Relaxed crystal structures

Li3SrP2 (C2/m), relaxed in r2SCAN:
{"group": "C2/m", "cell": {"a": 15.088, "b": 4.236, "c": 7.612, "beta": 115.45}, "sites": [["Li", "4i", 0.0314, 0, 0.3514], ["Li", "4i", 0.3171, 0, 0.5485], ["Li", "4i", 0.3929, 0, 0.2949], ["Sr", "4i", 0.1496, 0, 0.0766], ["P", "4i", 0.1811, 0, 0.6738], ["P", "4i", 0.4841, 0, 0.8414]]}

Ac4Pt3Te (P63/mmc), relaxed in r2SCAN:
{"group": "P6_3/mmc", "cell": {"a": 4.441, "c": 30.269}, "sites": [["Ac", "4e", 0, 0, 0.1726], ["Ac", "4f", "1/3", "2/3", 0.0574], ["Pt", "2a", 0, 0, 0], ["Pt", "4f", "1/3", "2/3", 0.6179], ["Te", "2c", "1/3", "2/3", 0.25]]}

Ac4Pt3Te (Amm2), relaxed in r2SCAN:
{"group": "Amm2", "cell": {"a": 9.544, "b": 4.22, "c": 12.068}, "sites": [["Ac", "2a", 0, 0, 0.14], ["Ac", "2b", 0.5, 0, 0.1397], ["Ac", "4c", 0.2779, 0, 0.8692], ["Te", "2a", 0, 0, 0.4151], ["Pt", "2b", 0.5, 0, 0.4156], ["Pt", "4c", 0.2543, 0, 0.6117]]}

AlSb (F-43m), relaxed in r2SCAN:
{"group": "F-43m", "cell": {"a": 6.178}, "sites": [["Al", "4a", 0, 0, 0], ["Sb", "4c", 0.25, 0.25, 0.25]]}

GaSb (F-43m), relaxed in r2SCAN:
{"group": "F-43m", "cell": {"a": 6.131}, "sites": [["Ga", "4a", 0, 0, 0], ["Sb", "4c", 0.25, 0.25, 0.25]]}

AgSbTe (C2/m), relaxed in r2SCAN:
{"group": "C2/m", "cell": {"a": 8.159, "b": 4.566, "c": 9.521, "beta": 91.38}, "sites": [["Ag", "4i", 0.2312, 0, 0.0827], ["Sb", "4i", 0.1794, 0, 0.5774], ["Te", "4i", 0.4123, 0, 0.8095]]}

AgSbTe (Pnma), relaxed in r2SCAN:
{"group": "Pnma", "cell": {"a": 13.416, "b": 4.564, "c": 6.532}, "sites": [["Ag", "4c", 0.1708, 0.25, 0.0742], ["Sb", "4c", 0.0194, 0.25, 0.3642], ["Te", "4c", 0.1641, 0.75, 0.836]]}

LiBe4P3 (R-3m), relaxed in r2SCAN:
{"group": "R-3m", "cell": {"a": 3.614, "c": 28.302}, "sites": [["Li", "3a", 0, 0, 0], ["Be", "6c", 0, 0, 0.1989], ["Be", "6c", 0, 0, 0.41], ["P", "3b", 0, 0, 0.5], ["P", "6c", 0, 0, 0.2727]]}
